Relaxed structures from a DFT study of the reaction Si-H + H2S → Si-SH + H2 of one molecule with one Si-H bond in hydrogenated amorphous silicon nitride (SiN:H) with 20% H (modelled as Si44N62H26)

They can include metastable forms, forms that only their symmetry keeps from distorting, and reference structures, such as a clean host or a free molecule. Many lattices were held, and may come from another functional. Learned potentials proposed many of the starting structures, and made any amorphous part.

A cell of the film with the gas or its products, at a minimum along the reaction's path (28 H, 62 N, 1 S and 44 Si atoms), relaxed in r2SCAN+rVV10:
135
Lattice="11.4759 -0.229 0.0506 -0.2291 11.1888 0.0693 0.0506 0.0698 11.2441" pbc="T T T"
N 1.021 3.866 0.077
Si 1.3 8.36 0.078
N 10.544 1.621 0.291
H 2.992 1.703 0.296
H 9.451 5.005 0.281
Si 6.844 8.391 0.339
N 8.306 9.345 0.336
N 1.139 6.71 0.517
N 5.578 9.577 0.544
H 0.199 9.182 0.618
N 2.839 8.899 0.697
N 9.833 4.196 0.786
S 6.077 3.435 0.875
H 7.429 3.372 0.885
N 2.626 1.837 1.235
H 6.213 6.492 1.419
Si 1.544 3.158 1.534
N 6.655 7.369 1.684
H 5.098 1.099 1.78
Si 10.42 1.175 1.912
H 6.088 4.195 1.987
Si 8.823 9.66 2.022
Si 1.265 6.204 2.151
N 4.687 0.292 2.269
Si 5.517 10.072 2.254
N 10.306 10.606 2.329
N 1.999 4.625 2.367
Si 9.912 4.808 2.402
Si 2.866 8.924 2.436
Si 2.975 0.696 2.486
H 9.106 1.542 2.497
N 0.233 2.354 2.494
N 8.315 5.527 2.715
N 11.105 6.077 2.745
N 9.105 8.148 2.771
N 1.85 10.357 2.789
H 4.898 6.23 2.912
Si 7.76 7.121 2.928
N 7.226 10.138 2.866
N 2.238 7.383 2.97
H 2.733 4.584 3.071
N 4.523 8.895 3.079
Si 0.174 10.375 3.434
Si 10.351 7.351 3.662
N 2.487 1.762 3.795
Si 5.178 7.393 3.788
Si 0.809 1.98 4.035
N 9.757 3.927 3.953
H 4.735 0.708 4.252
Si 8.563 5.113 4.342
N 6.816 7.293 4.419
N 11.212 8.673 4.359
H 7.278 1.624 4.472
N 0.394 0.396 4.63
Si 2.578 7.172 4.624
Si 7.452 10.547 4.593
N 6.862 0.786 4.87
N 9.526 6.474 4.904
N 9.245 -0.123 4.97
H 9.754 10.374 5.046
N 4.201 7.02 5.143
N 4.403 0.727 5.219
H 7.438 4.728 5.166
H 5.446 4.764 5.19
N 0.489 3.195 5.25
N 1.787 5.809 5.308
Si 3.076 1.675 5.388
N 2.102 8.652 5.354
Si 10.305 3.515 5.524
N 3.302 3.336 5.804
Si 1.797 4.165 5.825
Si 0.495 8.753 5.883
H 2.791 9.01 6.009
N 7.033 9.491 5.955
N 8.948 2.585 6.098
Si 7.131 7.781 6.12
Si 5.756 1.054 6.157
Si 9.234 0.913 6.342
Si 4.85 3.951 6.268
Si 0.601 0.322 6.361
Si 9.944 6.36 6.542
N 2.06 1.119 6.641
N 6.012 2.715 6.632
Si 4.371 6.742 6.823
N 0.001 7.345 6.789
N 10.352 4.682 6.883
Si 1.427 6.415 6.887
Si 7.652 3.233 7.114
H 7.535 4.697 7.129
N 8.479 7.103 7.07
N 0.384 9.922 7.081
N 10.731 0.799 7.172
N 5.825 7.498 7.34
N 7.99 0.558 7.449
N 1.455 4.708 7.537
N 4.351 5.106 7.47
N 2.832 7.258 7.486
Si 6.834 10.322 7.483
H 2.287 1.397 7.592
N 5.298 11.121 7.574
H 8.248 7.106 8.063
Si 11.23 4.188 8.348
Si 3.02 4.737 8.537
H 4.377 1.9 8.684
N 8.005 2.858 8.764
Si 0.253 9.665 8.811
Si 10.819 0.979 8.88
N 7.21 9.391 8.897
Si 5.07 0.646 9.028
Si 6.001 8.085 8.969
Si 7.951 1.19 9.071
H 3.145 3.394 9.111
Si 2.848 7.591 9.148
N 10.954 2.682 9.174
N 0.633 0.13 9.312
N 10.152 8.902 9.382
H 7.656 3.507 9.463
H 10.084 7.889 9.514
N 9.331 0.299 9.626
N 4.358 8.338 9.584
N 1.46 8.592 9.582
N 11.222 5.168 9.705
N 2.635 5.918 9.726
H 2.798 11.064 9.841
N 6.526 0.869 9.945
Si 8.752 9.784 9.894
N 3.77 11.003 10.153
H 0.799 0.231 10.318
N 6.803 7.303 10.274
Si 1.161 5.527 10.603
H 6.429 6.409 10.595
H 6.564 0.24 10.751
Si 10.928 3.3 10.883
Si 4.153 9.498 10.901
H 9.912 1.161 10.981

A cell of the film with the gas or its products, at a minimum along the reaction's path (28 H, 62 N, 1 S and 44 Si atoms), relaxed in r2SCAN+rVV10:
135
Lattice="11.4759 -0.229 0.0506 -0.2291 11.1888 0.0693 0.0506 0.0698 11.2441" pbc="T T T"
N 1.001 3.868 0.077
Si 1.281 8.364 0.081
N 10.524 1.616 0.298
H 2.945 1.689 0.289
H 9.466 5.02 0.279
Si 6.826 8.39 0.345
N 8.289 9.346 0.34
N 1.121 6.715 0.52
N 5.562 9.582 0.546
H 0.181 9.188 0.622
N 2.82 8.903 0.701
N 9.819 4.2 0.788
S 6.176 3.639 0.888
H 7.527 3.559 0.941
N 2.615 1.845 1.238
H 6.196 6.486 1.427
Si 1.529 3.165 1.537
N 6.632 7.369 1.689
H 5.091 1.118 1.821
Si 10.403 1.176 1.921
Si 8.806 9.662 2.025
Si 1.251 6.209 2.155
N 4.674 0.3 2.281
Si 5.501 10.076 2.259
N 10.29 10.608 2.334
N 1.983 4.63 2.372
Si 9.899 4.813 2.407
Si 2.849 8.928 2.44
Si 2.957 0.703 2.49
H 9.089 1.545 2.506
N 0.216 2.359 2.496
N 8.303 5.531 2.713
N 11.091 6.08 2.749
N 9.087 8.151 2.774
N 1.833 10.363 2.792
H 4.872 6.236 2.913
Si 7.741 7.122 2.929
N 7.21 10.142 2.869
H 2.764 4.601 3.025
N 2.221 7.389 2.974
N 4.505 8.901 3.082
Si 0.157 10.379 3.439
Si 10.332 7.354 3.665
N 2.469 1.768 3.797
Si 5.158 7.394 3.787
Si 0.791 1.986 4.037
N 9.74 3.931 3.955
H 4.707 0.693 4.26
Si 8.541 5.114 4.34
H 7.184 1.617 4.412
N 6.798 7.294 4.421
N 11.193 8.677 4.362
N 0.376 0.401 4.633
Si 2.56 7.178 4.629
Si 7.437 10.546 4.596
N 6.843 0.779 4.877
N 9.507 6.476 4.906
N 9.23 -0.125 4.974
N 4.184 7.027 5.148
H 9.735 10.368 5.06
N 4.379 0.731 5.228
H 7.418 4.729 5.165
H 5.432 4.77 5.197
N 0.47 3.2 5.252
N 1.768 5.816 5.312
Si 3.055 1.683 5.392
N 2.084 8.659 5.357
Si 10.286 3.519 5.527
N 3.284 3.343 5.806
Si 1.778 4.172 5.825
Si 0.477 8.757 5.887
H 2.772 9.016 6.013
N 7.019 9.491 5.959
N 8.928 2.589 6.099
Si 7.112 7.78 6.122
Si 5.736 1.055 6.16
Si 9.211 0.918 6.342
Si 4.832 3.957 6.269
Si 0.58 0.33 6.364
Si 9.925 6.362 6.544
N 2.037 1.13 6.646
N 5.99 2.716 6.634
Si 4.352 6.747 6.827
N -0.019 7.35 6.792
N 10.333 4.685 6.886
Si 1.407 6.419 6.892
Si 7.631 3.234 7.114
H 7.515 4.698 7.131
N 8.459 7.102 7.074
N 0.364 9.929 7.084
N 10.708 0.805 7.175
N 5.807 7.502 7.345
N 7.966 0.562 7.45
N 1.437 4.71 7.539
N 4.333 5.11 7.474
N 2.812 7.262 7.491
Si 6.816 10.321 7.485
H 2.252 1.428 7.594
N 5.279 11.116 7.575
H 8.224 7.094 8.066
Si 11.21 4.197 8.354
Si 3.002 4.743 8.54
H 4.362 1.901 8.684
N 7.978 2.857 8.764
Si 0.233 9.67 8.813
Si 10.795 0.986 8.882
N 7.189 9.398 8.904
Si 5.045 0.641 9.024
Si 5.983 8.086 8.975
Si 7.928 1.192 9.072
H 3.131 3.401 9.118
N 10.929 2.691 9.182
Si 2.828 7.594 9.152
N 0.608 0.136 9.316
N 10.132 8.905 9.383
H 7.682 3.527 9.468
H 10.064 7.892 9.511
N 9.307 0.303 9.63
N 4.339 8.341 9.588
N 1.442 8.599 9.585
N 11.206 5.19 9.698
N 2.617 5.921 9.731
H 2.777 11.054 9.838
Si 8.733 9.785 9.899
N 6.498 0.877 9.956
N 3.748 11.003 10.155
H 0.772 0.234 10.322
N 6.788 7.306 10.277
Si 1.139 5.533 10.604
H 6.428 6.405 10.598
H 6.54 0.201 10.727
Si 10.908 3.29 10.895
Si 4.134 9.498 10.905
H 9.892 1.156 10.988
H 6.135 2.74 11.186

A cell of the film with the gas or its products, at a minimum along the reaction's path (28 H, 62 N, 1 S and 44 Si atoms), relaxed in r2SCAN+rVV10:
135
Lattice="11.4759 -0.229 0.0506 -0.2291 11.1888 0.0693 0.0506 0.0698 11.2441" pbc="T T T"
N 10.668 1.657 0.145
H 2.913 1.718 0.243
H 9.482 5.052 0.232
Si 6.776 8.435 0.32
N 8.239 9.381 0.311
N 1.097 6.754 0.479
N 5.511 9.617 0.527
H 0.132 9.218 0.582
N 9.871 4.252 0.745
N 2.774 8.949 0.666
N 2.596 1.882 1.195
H 8.466 2.824 1.167
H 6.147 6.536 1.425
Si 1.51 3.203 1.483
H 5.017 1.099 1.697
Si 10.389 1.214 1.745
N 6.584 7.419 1.673
S 8.228 1.676 1.854
Si 8.738 9.719 1.995
Si 1.217 6.252 2.117
N 4.625 0.326 2.244
Si 5.451 10.097 2.24
N 1.937 4.668 2.337
N 10.215 10.694 2.305
Si 2.906 0.738 2.449
N 0.167 2.401 2.41
Si 9.884 4.873 2.369
Si 2.8 8.97 2.406
N 8.278 5.581 2.658
N 11.06 6.146 2.708
N 9.054 8.207 2.734
N 1.776 10.403 2.75
H 4.831 6.266 2.883
Si 7.713 7.172 2.897
N 2.187 7.427 2.934
N 7.144 10.113 2.88
H 2.665 4.625 3.047
N 4.451 8.933 3.061
Si 0.102 10.432 3.411
Si 10.296 7.409 3.624
N 2.401 1.809 3.743
Si 5.125 7.426 3.755
H 9.791 1.985 3.861
N 9.728 4.024 3.932
Si 0.714 2.026 3.975
H 9.874 1.269 4.093
H 4.684 0.764 4.193
H 6.972 1.531 4.216
Si 8.505 5.174 4.293
N 11.158 8.724 4.323
N 6.764 7.318 4.394
N 0.33 0.44 4.596
Si 2.531 7.217 4.586
Si 7.374 10.501 4.608
N 6.849 0.772 4.884
N 9.461 6.543 4.865
H 7.389 4.764 5.115
N 4.151 7.057 5.115
N 8.951 10.911 5.124
N 4.362 0.828 5.16
N 0.427 3.238 5.204
H 5.402 4.797 5.159
H 9.637 10.171 5.225
Si 3.005 1.731 5.331
N 1.729 5.858 5.26
N 2.054 8.698 5.313
Si 10.241 3.548 5.497
N 3.239 3.388 5.748
Si 1.735 4.213 5.77
Si 0.448 8.798 5.843
H 2.741 9.054 5.971
N 6.9 9.487 5.966
Si 5.704 1.085 6.132
N 8.898 2.592 6.068
Si 7.057 7.788 6.112
Si 4.794 3.982 6.225
Si 0.537 0.366 6.322
Si 9.146 0.903 6.325
Si 9.886 6.405 6.498
N 2.001 1.161 6.59
N 5.954 2.746 6.605
N -0.055 7.388 6.748
N 10.289 4.728 6.84
Si 1.375 6.464 6.838
Si 4.312 6.769 6.793
N 8.419 7.125 7.048
N 0.333 9.962 7.042
N 10.655 0.812 7.139
Si 7.601 3.256 7.073
H 7.49 4.721 7.076
N 5.766 7.494 7.338
N 7.894 0.586 7.434
N 4.287 5.132 7.429
N 2.776 7.304 7.444
N 5.433 -0.037 7.472
H 2.261 1.396 7.544
N 1.398 4.76 7.485
Si 6.738 10.345 7.48
H 8.184 7.096 8.04
Si 11.186 4.23 8.283
Si 2.958 4.775 8.489
H 4.269 1.928 8.636
N 7.966 2.898 8.726
Si 10.764 1.02 8.84
Si 0.189 9.708 8.771
N 7.137 9.421 8.888
Si 4.981 0.687 8.992
Si 5.936 8.112 8.954
Si 7.88 1.235 9.051
N 10.928 2.726 9.086
H 3.069 3.435 9.071
Si 2.791 7.644 9.104
N 0.576 0.168 9.267
N 10.084 8.953 9.348
H 7.65 3.562 9.425
H 10.006 7.941 9.469
N 1.396 8.631 9.544
N 9.265 0.349 9.601
N 4.295 8.388 9.555
N 11.194 5.162 9.683
N 2.599 5.969 9.675
H 2.72 11.104 9.829
N 6.437 0.923 9.896
Si 8.685 9.835 9.874
N 3.695 11.049 10.133
H 0.742 0.281 10.271
N 6.729 7.332 10.265
Si 1.149 5.577 10.565
H 6.324 6.458 10.594
H 6.48 0.394 10.767
Si 10.966 3.38 10.782
H 9.947 1.271 10.884
Si 4.091 9.546 10.876
N 1.103 3.984 11.252
Si 1.292 8.475 11.285

A cell of the film after the reaction, with the volatile product taken out (26 H, 62 N, 1 S and 44 Si atoms), relaxed in r2SCAN+rVV10:
133
Lattice="11.4759 -0.229 0.0506 -0.2291 11.1888 0.0693 0.0506 0.0698 11.2441" pbc="T T T"
N 1.033 3.906 0.028
N 10.635 1.655 0.178
H 9.448 5.039 0.237
H 2.872 1.714 0.251
Si 6.777 8.429 0.313
N 8.241 9.378 0.304
N 1.101 6.747 0.482
N 5.513 9.613 0.523
H 0.133 9.209 0.584
N 9.855 4.245 0.747
N 2.776 8.945 0.665
N 2.568 1.873 1.208
H 8.491 2.832 1.354
H 6.161 6.519 1.407
Si 1.487 3.196 1.505
H 5.016 1.099 1.704
N 6.589 7.404 1.66
Si 10.379 1.196 1.779
Si 8.742 9.706 1.988
S 8.28 1.686 2.053
Si 1.214 6.248 2.12
N 4.621 0.32 2.241
Si 5.453 10.094 2.235
N 10.227 10.667 2.298
N 1.924 4.66 2.353
Si 9.886 4.87 2.367
Si 2.803 8.964 2.405
Si 2.906 0.731 2.457
N 0.139 2.387 2.451
N 8.279 5.572 2.659
N 11.059 6.145 2.707
N 9.051 8.196 2.732
N 1.78 10.397 2.757
H 4.831 6.262 2.877
Si 7.709 7.162 2.894
N 2.186 7.423 2.936
N 7.145 10.103 2.865
H 2.652 4.616 3.062
N 4.454 8.928 3.056
Si 0.106 10.424 3.405
Si 10.292 7.404 3.627
N 2.407 1.806 3.753
Si 5.123 7.421 3.751
N 9.737 4.001 3.918
Si 0.727 2.02 3.994
H 4.66 0.731 4.223
H 7.079 1.583 4.328
Si 8.512 5.154 4.289
N 11.151 8.723 4.326
N 6.761 7.315 4.388
N 0.322 0.44 4.596
Si 2.527 7.214 4.588
Si 7.382 10.539 4.578
N 9.177 -0.115 4.931
N 6.786 0.768 4.863
N 9.462 6.528 4.866
H 9.684 10.38 5.027
H 7.387 4.754 5.104
N 4.148 7.055 5.111
N 4.322 0.774 5.187
N 0.43 3.234 5.213
H 5.401 4.793 5.154
Si 2.998 1.724 5.348
N 1.728 5.854 5.264
N 2.046 8.691 5.317
Si 10.247 3.555 5.484
N 3.24 3.383 5.754
Si 1.737 4.211 5.778
Si 0.439 8.795 5.846
N 6.984 9.5 5.946
N 8.888 2.617 6.04
H 2.733 9.054 5.971
Si 5.678 1.07 6.13
Si 7.075 7.794 6.096
Si 4.795 3.982 6.224
Si 0.532 0.364 6.325
Si 9.158 0.943 6.29
Si 9.886 6.396 6.501
N 1.985 1.171 6.604
N 5.944 2.735 6.595
N 10.297 4.722 6.842
Si 1.374 6.462 6.842
Si 4.317 6.776 6.788
N -0.057 7.385 6.752
N 8.417 7.112 7.047
N 0.33 9.961 7.044
N 10.652 0.822 7.128
Si 7.591 3.257 7.058
H 7.464 4.721 7.064
N 5.768 7.523 7.317
N 7.92 0.597 7.413
N 4.297 5.138 7.428
N 2.778 7.3 7.446
N 5.459 -0.056 7.47
N 1.403 4.756 7.491
Si 6.777 10.352 7.458
H 2.227 1.427 7.557
H 8.176 7.082 8.037
Si 11.188 4.222 8.29
Si 2.966 4.776 8.49
H 4.281 1.908 8.615
N 7.969 2.901 8.707
Si 10.759 1.016 8.832
Si 0.192 9.705 8.773
Si 5.941 8.128 8.939
N 7.153 9.428 8.874
Si 4.997 0.673 8.984
Si 7.89 1.238 9.033
N 10.925 2.718 9.099
H 3.085 3.435 9.068
Si 2.794 7.639 9.106
N 0.574 0.168 9.264
N 10.089 8.951 9.35
H 7.657 3.565 9.408
H 10.009 7.938 9.47
N 1.399 8.627 9.545
N 9.268 0.349 9.597
N 4.299 8.387 9.55
N 11.194 5.159 9.686
N 2.599 5.963 9.681
H 2.73 11.103 9.819
N 6.451 0.925 9.887
Si 8.688 9.833 9.868
N 3.704 11.045 10.128
N 6.731 7.338 10.248
H 0.734 0.283 10.269
Si 1.146 5.567 10.571
H 6.312 6.467 10.571
H 6.499 0.381 10.749
Si 10.948 3.368 10.797
H 9.936 1.251 10.901
Si 4.093 9.542 10.873
Si 1.294 8.468 11.286

A cell of the film after the gas was taken out (26 H, 62 N and 44 Si atoms), relaxed in r2SCAN+rVV10:
132
Lattice="11.4759 -0.229 0.0506 -0.2291 11.1888 0.0693 0.0506 0.0698 11.2441" pbc="T T T"
N 1.018 3.866 0.068
Si 1.3 8.362 0.078
N 10.569 1.578 0.299
H 2.955 1.683 0.283
H 9.423 4.953 0.266
Si 6.846 8.395 0.338
N 8.308 9.347 0.338
N 1.139 6.713 0.516
N 5.579 9.579 0.543
H 0.201 9.188 0.62
N 2.84 8.899 0.699
N 9.853 4.178 0.782
N 2.631 1.841 1.234
H 6.159 6.522 1.45
Si 1.546 3.163 1.531
H 5.065 1.061 1.703
N 6.656 7.376 1.683
Si 10.425 1.161 1.925
Si 8.822 9.655 2.027
Si 1.263 6.206 2.15
N 4.683 0.287 2.255
Si 5.519 10.066 2.255
N 10.306 10.597 2.342
N 1.999 4.627 2.364
Si 9.911 4.801 2.394
Si 2.865 8.924 2.438
Si 2.969 0.695 2.486
H 9.108 1.538 2.494
N 0.235 2.353 2.495
N 8.316 5.519 2.705
N 11.103 6.073 2.743
N 9.102 8.142 2.771
N 1.847 10.357 2.791
H 4.893 6.24 2.912
Si 7.759 7.11 2.925
N 7.227 10.139 2.868
N 2.236 7.385 2.972
H 2.745 4.59 3.055
N 4.522 8.898 3.084
Si 0.173 10.37 3.442
Si 10.348 7.345 3.662
N 2.489 1.762 3.794
Si 5.174 7.395 3.795
N 9.762 3.923 3.948
Si 0.811 1.981 4.036
H 4.743 0.722 4.25
Si 8.562 5.102 4.332
N 6.814 7.29 4.418
N 11.208 8.669 4.362
H 7.313 1.628 4.504
N 0.395 0.397 4.633
Si 2.573 7.174 4.627
Si 7.453 10.55 4.595
N 6.863 0.791 4.867
N 9.522 6.466 4.901
N 9.246 -0.121 4.976
N 4.197 7.022 5.147
H 9.751 10.372 5.055
N 4.405 0.724 5.215
N 0.492 3.195 5.25
H 7.438 4.719 5.158
H 5.451 4.771 5.197
N 1.785 5.81 5.311
Si 3.079 1.675 5.387
N 2.099 8.656 5.355
Si 10.307 3.516 5.522
N 3.306 3.337 5.8
Si 1.8 4.165 5.826
Si 0.492 8.753 5.886
H 2.788 9.012 6.011
N 7.032 9.491 5.954
N 8.946 2.586 6.093
Si 7.13 7.78 6.118
Si 5.757 1.056 6.156
Si 9.237 0.918 6.347
Si 4.852 3.955 6.268
Si 0.602 0.327 6.364
Si 9.941 6.358 6.54
N 2.065 1.119 6.642
N 6.012 2.716 6.632
Si 4.367 6.743 6.826
N -0.002 7.346 6.786
N 10.352 4.681 6.883
Si 1.421 6.412 6.893
Si 7.652 3.234 7.112
H 7.537 4.699 7.129
N 8.479 7.106 7.067
N 0.379 9.926 7.082
N 10.736 0.814 7.177
N 5.822 7.501 7.339
N 7.99 0.561 7.452
N 1.459 4.701 7.536
N 4.351 5.106 7.473
N 2.827 7.257 7.489
Si 6.835 10.325 7.482
H 2.289 1.406 7.591
N 5.299 11.122 7.573
H 8.253 7.119 8.062
Si 11.227 4.208 8.357
Si 3.018 4.739 8.539
H 4.378 1.9 8.682
N 8.004 2.854 8.759
Si 0.254 9.67 8.812
Si 10.818 0.991 8.885
N 7.212 9.395 8.897
Si 5.069 0.646 9.028
Si 5.999 8.092 8.966
Si 7.947 1.191 9.076
H 3.148 3.395 9.112
N 10.942 2.701 9.194
Si 2.846 7.59 9.151
N 0.631 0.139 9.312
N 10.155 8.905 9.385
H 7.732 3.524 9.47
H 10.093 7.892 9.519
N 9.33 0.303 9.629
N 4.358 8.339 9.584
N 1.464 8.6 9.584
N 11.24 5.241 9.663
N 2.645 5.916 9.734
H 2.798 11.055 9.831
Si 8.755 9.786 9.895
N 6.522 0.869 9.952
N 3.767 11.003 10.152
H 0.796 0.235 10.319
N 6.803 7.308 10.271
Si 1.149 5.537 10.593
H 6.407 6.428 10.596
H 6.564 0.215 10.738
Si 10.93 3.254 10.915
Si 4.151 9.498 10.901
H 9.928 1.126 10.991

A cell of the film after the reaction, with the volatile product taken out (26 H, 62 N, 1 S and 44 Si atoms), relaxed in r2SCAN+rVV10:
133
Lattice="11.4759 -0.229 0.0506 -0.2291 11.1888 0.0693 0.0506 0.0698 11.2441" pbc="T T T"
N 0.894 3.946 0.174
Si 1.269 8.42 0.154
N 10.526 1.549 0.386
H 2.911 1.759 0.358
Si 6.833 8.458 0.41
N 8.29 9.415 0.412
N 1.105 6.774 0.594
N 5.554 9.628 0.617
H 0.177 9.256 0.693
H 8.772 3.952 0.799
N 2.814 8.942 0.779
N 9.774 4.128 0.908
N 2.58 1.908 1.309
H 6.271 6.547 1.504
Si 1.465 3.213 1.619
H 4.227 5.985 1.726
H 5.04 1.08 1.79
N 6.66 7.454 1.76
Si 10.379 1.184 2.027
Si 8.793 9.699 2.108
Si 1.208 6.259 2.225
N 4.639 0.309 2.333
Si 5.488 10.092 2.33
N 10.27 10.633 2.44
N 1.871 4.664 2.471
Si 9.881 4.873 2.464
Si 2.822 8.964 2.516
Si 2.929 0.748 2.556
H 9.057 1.574 2.577
N 0.194 2.362 2.583
S 4.824 5.478 2.821
N 8.29 5.567 2.784
N 11.053 6.138 2.796
N 9.079 8.199 2.864
N 7.192 10.178 2.948
N 1.814 10.404 2.865
Si 7.745 7.164 3.006
H 2.681 4.647 3.092
N 2.178 7.436 3.057
N 4.496 8.888 3.136
Si 0.145 10.414 3.529
Si 10.319 7.4 3.747
N 2.461 1.806 3.871
Si 5.158 7.411 3.881
N 9.747 3.986 4.032
Si 0.784 2.021 4.122
H 4.713 0.759 4.326
Si 8.539 5.15 4.413
N 11.189 8.714 4.446
N 6.791 7.329 4.499
H 7.291 1.67 4.586
N 0.371 0.439 4.721
Si 2.542 7.219 4.71
Si 7.425 10.591 4.674
N 6.835 0.833 4.943
N 9.493 6.521 4.982
N 9.219 -0.08 5.056
H 9.724 10.414 5.134
H 7.407 4.764 5.228
N 4.175 7.086 5.235
N 4.377 0.759 5.291
N 0.471 3.24 5.329
H 5.458 4.852 5.346
N 1.763 5.857 5.401
N 2.081 8.708 5.435
Si 3.06 1.724 5.461
Si 10.287 3.568 5.6
N 3.294 3.384 5.873
Si 1.783 4.209 5.903
Si 0.474 8.801 5.968
N 7.004 9.533 6.033
H 2.772 9.058 6.093
Si 5.728 1.099 6.23
N 8.922 2.632 6.163
Si 7.103 7.822 6.205
Si 0.583 0.378 6.448
Si 9.213 0.966 6.422
Si 4.828 4.003 6.369
Si 9.917 6.407 6.622
N 2.046 1.172 6.721
N 5.987 2.758 6.706
Si 4.337 6.782 6.916
N -0.027 7.395 6.858
N 10.326 4.728 6.959
Si 1.386 6.447 6.987
Si 7.628 3.278 7.178
H 7.51 4.742 7.199
N 8.45 7.147 7.152
N 0.354 9.978 7.163
N 10.716 0.879 7.253
N 5.795 7.54 7.425
N 7.966 0.605 7.524
N 5.503 -0.02 7.583
N 1.437 4.73 7.614
N 4.319 5.147 7.575
N 2.796 7.296 7.577
Si 6.809 10.37 7.559
H 2.268 1.47 7.667
H 8.223 7.144 8.147
Si 11.193 4.284 8.446
Si 2.981 4.781 8.636
H 4.355 1.949 8.762
N 7.969 2.9 8.829
Si 0.231 9.725 8.891
Si 10.789 1.056 8.957
Si 5.973 8.136 9.049
N 7.185 9.443 8.976
Si 5.043 0.693 9.107
Si 7.916 1.237 9.147
H 3.11 3.438 9.214
Si 2.817 7.629 9.239
N 10.888 2.774 9.299
N 0.602 0.2 9.387
H 7.679 3.579 9.524
N 10.135 8.952 9.463
H 10.083 7.938 9.605
N 9.304 0.351 9.692
N 11.24 5.412 9.653
N 4.331 8.38 9.667
N 1.445 8.661 9.664
N 2.616 5.956 9.836
H 2.774 11.095 9.901
N 6.497 0.919 10.033
Si 8.735 9.833 9.965
N 3.741 11.048 10.23
H 0.773 0.295 10.392
N 6.783 7.363 10.353
Si 1.075 5.61 10.655
H 6.399 6.48 10.685
H 6.541 0.252 10.809
Si 10.852 3.224 11.041
Si 4.124 9.543 10.979
H 9.937 1.048 11.059

A cell of the film with the gas or its products, at a minimum along the reaction's path (28 H, 62 N, 1 S and 44 Si atoms), relaxed in r2SCAN+rVV10:
135
Lattice="11.4759 -0.229 0.0506 -0.2291 11.1888 0.0693 0.0506 0.0698 11.2441" pbc="T T T"
N 0.878 3.958 0.048
N 10.523 1.55 0.247
H 2.874 1.729 0.208
Si 6.799 8.434 0.276
N 8.259 9.397 0.276
S 5.704 3.812 0.519
N 1.093 6.781 0.452
N 5.535 9.628 0.479
H 8.753 4.097 0.573
N 2.795 8.957 0.64
H 0.157 9.261 0.553
N 9.758 4.14 0.76
N 2.54 1.887 1.156
H 6.169 6.529 1.35
Si 1.467 3.216 1.48
N 6.603 7.409 1.617
H 5.026 1.148 1.691
Si 10.366 1.191 1.887
Si 8.771 9.693 1.966
Si 1.225 6.259 2.079
N 4.627 0.344 2.19
Si 5.467 10.121 2.19
N 1.961 4.677 2.292
Si 9.865 4.859 2.327
N 10.25 10.635 2.299
Si 2.91 0.748 2.412
H 9.044 1.581 2.435
N 0.174 2.391 2.445
Si 2.817 8.974 2.379
N 8.264 5.552 2.643
N 11.06 6.111 2.664
N 9.052 8.179 2.705
N 1.796 10.406 2.727
H 4.834 6.286 2.845
N 7.177 10.183 2.805
Si 7.708 7.148 2.858
N 2.189 7.434 2.914
H 2.722 4.637 2.968
N 4.474 8.95 3.02
Si 0.126 10.412 3.384
Si 10.302 7.387 3.594
N 2.438 1.811 3.724
Si 5.123 7.44 3.727
N 9.721 3.977 3.895
Si 0.761 2.025 3.981
H 4.686 0.752 4.181
Si 8.516 5.144 4.274
N 11.165 8.709 4.295
H 7.261 1.673 4.435
N 6.764 7.333 4.352
Si 7.405 10.594 4.532
N 0.349 0.44 4.577
Si 2.522 7.221 4.572
N 6.814 0.836 4.801
N 9.475 6.514 4.834
N 9.197 -0.074 4.918
H 9.706 10.423 4.992
N 4.353 0.763 5.149
H 5.406 4.827 5.14
H 7.388 4.769 5.099
N 4.147 7.071 5.087
N 0.446 3.24 5.191
Si 3.033 1.723 5.316
N 1.733 5.858 5.256
N 2.053 8.708 5.296
Si 10.262 3.567 5.465
N 3.262 3.383 5.728
Si 1.755 4.211 5.764
Si 0.445 8.8 5.823
N 6.982 9.536 5.889
N 8.896 2.635 6.031
H 2.743 9.063 5.952
Si 5.705 1.104 6.084
Si 7.077 7.823 6.053
Si 4.803 4.005 6.203
Si 0.557 0.379 6.307
Si 9.189 0.969 6.285
Si 9.892 6.408 6.476
N 2.022 1.17 6.579
N 5.961 2.763 6.561
N -0.053 7.397 6.717
N 10.303 4.73 6.822
Si 1.361 6.451 6.844
Si 4.314 6.787 6.767
Si 7.599 3.283 7.042
N 8.425 7.15 7.002
N 0.323 9.978 7.019
N 10.692 0.883 7.116
H 7.483 4.747 7.067
N 5.771 7.547 7.278
N 5.481 -0.015 7.439
N 7.943 0.605 7.387
N 4.301 5.149 7.414
N 2.772 7.294 7.436
Si 6.786 10.369 7.415
H 2.234 1.486 7.521
N 1.416 4.733 7.473
H 8.198 7.149 7.997
Si 11.172 4.287 8.309
Si 2.966 4.79 8.481
H 4.343 1.96 8.628
N 7.937 2.901 8.695
Si 0.204 9.723 8.75
Si 10.766 1.056 8.822
N 7.155 9.451 8.837
Si 5.951 8.133 8.907
Si 5.017 0.692 8.958
Si 7.896 1.238 9.006
H 3.099 3.447 9.065
Si 2.797 7.632 9.098
N 0.578 0.199 9.246
N 10.869 2.777 9.164
N 10.108 8.952 9.325
H 7.641 3.584 9.386
N 11.225 5.415 9.515
H 10.058 7.939 9.471
N 4.309 8.386 9.524
N 1.423 8.664 9.523
N 9.278 0.351 9.56
N 2.603 5.955 9.693
Si 8.705 9.827 9.831
H 2.754 11.089 9.757
N 6.469 0.934 9.903
N 3.722 11.052 10.087
N 6.762 7.358 10.205
H 0.752 0.292 10.251
Si 1.06 5.617 10.516
H 6.426 6.446 10.518
H 6.511 0.237 10.656
Si 4.106 9.545 10.84
H 9.923 1.056 10.925
Si 10.837 3.229 10.905
H 5.967 2.805 10.955
H 4.528 4.113 11.259
Si 1.303 8.499 11.26
